Relaxed structures from a DFT study of CH3NCH2 adsorbed on Al/Ni-terminated NiAl(110)

They can include metastable forms and reference structures, such as a clean host or a free molecule. Learned potentials proposed many of the starting structures, and made any amorphous part.

A slab (Al32C2H5NNi32), relaxed in rev-vdW-DF2 with the first 32 atoms held:
72
Lattice="9.9787 0 0 -3.3262 9.408 0 0 0 22.5" pbc="T T F"
Ni 0 0 6
Al 2.495 0 6
Ni 4.989 0 6
Al 7.484 0 6
Al -0.832 2.352 6
Ni 1.663 2.352 6
Al 4.158 2.352 6
Ni 6.652 2.352 6
Ni -1.663 4.704 6
Al 0.832 4.704 6
Ni 3.326 4.704 6
Al 5.821 4.704 6
Al -2.495 7.056 6
Ni 0 7.056 6
Al 2.495 7.056 6
Ni 4.989 7.056 6
Al 0.832 1.176 8.037
Ni 3.326 1.176 8.037
Al 5.821 1.176 8.037
Ni 8.316 1.176 8.037
Ni 0 3.528 8.037
Al 2.495 3.528 8.037
Ni 4.989 3.528 8.037
Al 7.484 3.528 8.037
Al -0.832 5.88 8.037
Ni 1.663 5.88 8.037
Al 4.158 5.88 8.037
Ni 6.653 5.88 8.037
Ni -1.663 8.232 8.037
Al 0.832 8.232 8.037
Ni 3.326 8.232 8.037
Al 5.821 8.232 8.037
Ni 1.687 2.348 10.02
Al 4.165 2.325 10.044
Al -0.813 2.386 10.034
Ni -1.657 4.745 10.01
Al 0.837 4.705 10.03
Ni 3.334 4.667 10.019
Al 5.828 4.699 10.041
Al 2.479 7.023 10.03
Ni 4.985 7.046 10.03
Al -2.503 7.081 10.039
Ni -0.021 7.059 10.015
Al 7.487 0 10.14
Ni 9.944 0.021 10.095
Ni 6.652 2.328 10.08
Al -0.83 9.404 10.061
Ni 1.71 9.393 10.113
Ni 3.344 1.156 11.989
Ni 8.449 1.394 12.044
Ni 5.01 3.484 11.951
Ni 0.042 3.599 11.972
Ni 1.644 5.818 11.97
Ni 6.653 5.931 11.955
Ni 3.292 7.986 12.028
Ni -1.71 8.239 11.995
Al 7.501 3.638 12.087
Al 4.172 5.769 12.13
Al 0.804 8.191 12.145
Al 0.867 1.207 12.171
Al 5.825 1.169 12.244
Al 2.515 3.499 12.178
Al -0.833 5.908 12.178
Al 5.742 8.225 12.16
N 7.201 0.845 13.557
C 4.137 8.816 13.707
H 5.121 8.674 14.232
H 3.425 8.31 14.393
H 7.019 2.626 14.693
C 7.281 1.566 14.835
H 8.303 1.511 15.25
H 6.577 1.131 15.568

A slab (Al32C2H5NNi32), relaxed in rev-vdW-DF2 with the first 32 atoms held:
72
Lattice="9.9787 0 0 -3.3262 9.408 0 0 0 22.5" pbc="T T F"
Ni 0 0 6
Al 2.495 0 6
Ni 4.989 0 6
Al 7.484 0 6
Al -0.832 2.352 6
Ni 1.663 2.352 6
Al 4.158 2.352 6
Ni 6.652 2.352 6
Ni -1.663 4.704 6
Al 0.832 4.704 6
Ni 3.326 4.704 6
Al 5.821 4.704 6
Al -2.495 7.056 6
Ni 0 7.056 6
Al 2.495 7.056 6
Ni 4.989 7.056 6
Al 0.832 1.176 8.037
Ni 3.326 1.176 8.037
Al 5.821 1.176 8.037
Ni 8.316 1.176 8.037
Ni 0 3.528 8.037
Al 2.495 3.528 8.037
Ni 4.989 3.528 8.037
Al 7.484 3.528 8.037
Al -0.832 5.88 8.037
Ni 1.663 5.88 8.037
Al 4.158 5.88 8.037
Ni 6.653 5.88 8.037
Ni -1.663 8.232 8.037
Al 0.832 8.232 8.037
Ni 3.326 8.232 8.037
Al 5.821 8.232 8.037
Al 2.514 0.033 10.034
Al -0.823 2.346 10.041
Ni 6.661 2.313 10.019
Ni 1.67 2.392 10.01
Al 4.164 2.352 10.031
Al 0.825 4.728 10.039
Ni 3.306 4.706 10.015
Al 5.806 4.67 10.03
Ni 8.312 4.693 10.03
Ni 1.689 9.403 10.02
Al 4.166 9.381 10.044
Ni 5.038 7.04 10.114
Al -2.491 7.054 10.14
Ni -0.032 7.076 10.095
Al 2.497 7.051 10.061
Ni 6.653 9.383 10.081
Ni 8.337 1.13 11.952
Ni 3.37 1.245 11.972
Ni 4.972 3.465 11.97
Ni 0.002 3.578 11.955
Ni 6.621 5.632 12.028
Ni 1.618 5.886 11.995
Ni 3.347 8.211 11.99
Ni -1.528 8.446 12.043
Al 0.851 1.284 12.087
Al 7.501 3.416 12.131
Al 4.133 5.837 12.146
Al 5.843 1.146 12.179
Al 2.495 3.554 12.178
Al -0.909 5.872 12.159
Al 5.827 8.222 12.245
Al 0.869 8.261 12.171
N -2.772 7.896 13.558
C 7.465 6.458 13.707
H -1.525 6.316 14.226
H 6.759 5.956 14.4
H 0.381 0.27 14.694
C -2.689 8.616 14.836
H -1.668 8.557 15.251
H 6.583 8.184 15.569

A slab (Al32C2H5NNi32), relaxed in rev-vdW-DF2 with the first 32 atoms held:
72
Lattice="9.9787 0 0 -3.3262 9.408 0 0 0 22.5" pbc="T T F"
Ni 0 0 6
Al 2.495 0 6
Ni 4.989 0 6
Al 7.484 0 6
Al -0.832 2.352 6
Ni 1.663 2.352 6
Al 4.158 2.352 6
Ni 6.652 2.352 6
Ni -1.663 4.704 6
Al 0.832 4.704 6
Ni 3.326 4.704 6
Al 5.821 4.704 6
Al -2.495 7.056 6
Ni 0 7.056 6
Al 2.495 7.056 6
Ni 4.989 7.056 6
Al 0.832 1.176 8.037
Ni 3.326 1.176 8.037
Al 5.821 1.176 8.037
Ni 8.316 1.176 8.037
Ni 0 3.528 8.037
Al 2.495 3.528 8.037
Ni 4.989 3.528 8.037
Al 7.484 3.528 8.037
Al -0.832 5.88 8.037
Ni 1.663 5.88 8.037
Al 4.158 5.88 8.037
Ni 6.653 5.88 8.037
Ni -1.663 8.232 8.037
Al 0.832 8.232 8.037
Ni 3.326 8.232 8.037
Al 5.821 8.232 8.037
Al -0.802 2.344 10.049
Ni 6.68 2.333 10.031
Ni -1.655 4.707 10.016
Al 0.838 4.701 10.031
Al -2.494 7.058 10.045
Ni -0.019 7.069 10.008
Al 2.5 7.051 10.031
Ni -3.319 9.403 10.046
Al -0.833 9.407 10.045
Ni 1.663 9.399 10.016
Al 4.175 9.383 10.049
Ni 1.701 2.361 10.055
Al 4.183 2.359 10.08
Ni 3.338 4.696 10.114
Al 5.823 4.678 10.08
Ni 4.994 7.017 10.055
Ni 1.587 5.934 11.889
Ni 3.329 1.137 11.957
Ni 8.37 1.138 11.967
Ni 5.236 3.354 12.045
Ni 0.059 3.53 11.97
Ni 6.69 5.891 11.957
Ni -1.659 8.229 11.978
Ni 3.344 8.176 11.97
Al 5.887 1.073 12.135
Al 7.603 3.5 12.135
Al 0.865 1.177 12.184
Al -0.831 5.877 12.161
Al 0.834 8.233 12.161
Al 5.831 8.2 12.184
Al 2.526 3.563 12.256
Al 4.135 5.839 12.256
N 3.525 4.563 13.678
C 4.714 3.722 13.916
H 4.453 2.806 14.473
H 5.491 4.273 14.473
H 1.99 5.651 14.645
C 2.862 5.033 14.911
H 2.522 4.175 15.516
H 3.558 5.638 15.517

A slab (Al32C2H5NNi32), relaxed in rev-vdW-DF2 with the first 32 atoms held:
72
Lattice="9.9787 0 0 -3.3262 9.408 0 0 0 22.5" pbc="T T F"
Ni 0 0 6
Al 2.495 0 6
Ni 4.989 0 6
Al 7.484 0 6
Al -0.832 2.352 6
Ni 1.663 2.352 6
Al 4.158 2.352 6
Ni 6.652 2.352 6
Ni -1.663 4.704 6
Al 0.832 4.704 6
Ni 3.326 4.704 6
Al 5.821 4.704 6
Al -2.495 7.056 6
Ni 0 7.056 6
Al 2.495 7.056 6
Ni 4.989 7.056 6
Al 0.832 1.176 8.037
Ni 3.326 1.176 8.037
Al 5.821 1.176 8.037
Ni 8.316 1.176 8.037
Ni 0 3.528 8.037
Al 2.495 3.528 8.037
Ni 4.989 3.528 8.037
Al 7.484 3.528 8.037
Al -0.832 5.88 8.037
Ni 1.663 5.88 8.037
Al 4.158 5.88 8.037
Ni 6.653 5.88 8.037
Ni -1.663 8.232 8.037
Al 0.832 8.232 8.037
Ni 3.326 8.232 8.037
Al 5.821 8.232 8.037
Ni 0.006 0.002 10.014
Ni 1.661 2.348 10.018
Al -0.825 2.364 10.035
Al 0.833 4.699 10.046
Ni -0.001 7.043 10.023
Al 2.48 7.04 10.028
Al -2.486 7.08 10.015
Ni 4.99 7.061 10.009
Al -0.84 9.397 10.029
Ni 4.981 0.009 10.065
Al 7.478 0.002 10.053
Al 4.178 2.358 10.125
Ni 6.659 2.352 10.129
Ni 3.347 4.685 10.059
Al 5.827 4.701 10.065
Ni 8.296 4.712 10.061
Ni 3.24 1.095 11.949
Ni 8.361 1.196 11.917
Ni 6.679 6.013 11.912
Ni 3.293 8.179 11.933
Ni 0.007 3.54 11.977
Ni 1.64 5.867 11.972
Ni -1.682 8.236 11.97
Al 2.481 3.51 12.147
Ni 4.943 3.705 12.073
Al 4.125 5.941 12.123
Al 5.791 8.271 12.149
Al 5.804 1.063 12.238
Al 0.814 1.181 12.173
Al 7.525 3.54 12.237
Al -0.839 5.89 12.169
Al 0.803 8.196 12.16
N 6.179 3.392 13.62
C 5.942 1.992 14.034
H 6.379 5.344 14.432
H 4.999 1.915 14.605
H 6.767 1.617 14.67
C 6.138 4.32 14.762
H 5.136 4.325 15.225
H 6.874 4.006 15.525

A slab (Al32C2H5NNi32), relaxed in rev-vdW-DF2 with the first 32 atoms held:
72
Lattice="9.9787 0 0 -3.3262 9.408 0 0 0 22.5" pbc="T T F"
Ni 0 0 6
Al 2.495 0 6
Ni 4.989 0 6
Al 7.484 0 6
Al -0.832 2.352 6
Ni 1.663 2.352 6
Al 4.158 2.352 6
Ni 6.652 2.352 6
Ni -1.663 4.704 6
Al 0.832 4.704 6
Ni 3.326 4.704 6
Al 5.821 4.704 6
Al -2.495 7.056 6
Ni 0 7.056 6
Al 2.495 7.056 6
Ni 4.989 7.056 6
Al 0.832 1.176 8.037
Ni 3.326 1.176 8.037
Al 5.821 1.176 8.037
Ni 8.316 1.176 8.037
Ni 0 3.528 8.037
Al 2.495 3.528 8.037
Ni 4.989 3.528 8.037
Al 7.484 3.528 8.037
Al -0.832 5.88 8.037
Ni 1.663 5.88 8.037
Al 4.158 5.88 8.037
Ni 6.653 5.88 8.037
Ni -1.663 8.232 8.037
Al 0.832 8.232 8.037
Ni 3.326 8.232 8.037
Al 5.821 8.232 8.037
Al 7.483 0.004 10.049
Ni 9.975 0.001 10.022
Ni 1.661 2.356 10.023
Ni 6.651 2.351 10.027
Ni -1.662 4.705 10.027
Al 0.828 4.704 10.049
Ni 3.326 4.699 10.023
Ni 4.993 7.057 10.023
Al 2.493 0.002 10.056
Al -0.833 2.353 10.06
Al 4.161 2.351 10.052
Al 5.821 4.704 10.059
Al -2.493 7.053 10.051
Ni 0.013 7.074 10.058
Al 2.497 7.054 10.06
Ni 1.651 9.39 10.059
Ni 3.323 1.176 11.965
Ni 8.312 1.172 11.981
Ni 0.003 3.532 11.981
Ni 4.988 3.525 11.982
Ni 1.664 5.871 11.964
Ni 6.656 5.883 11.981
Ni -1.666 8.235 11.962
Ni 3.336 8.235 11.963
Al 0.83 1.177 12.142
Al 5.822 1.178 12.145
Al -0.833 5.878 12.144
Al 4.159 5.879 12.14
Al 2.496 3.525 12.152
Al 7.485 3.528 12.153
Al 5.824 8.232 12.151
Al 0.837 8.228 12.393
N 0.833 8.217 14.487
H -0.914 9.267 14.613
H 1.942 6.491 14.883
H 2.877 7.992 14.864
C 1.923 7.548 15.191
C -0.103 8.771 15.157
H 1.81 7.632 16.282
H -0.107 8.756 16.255
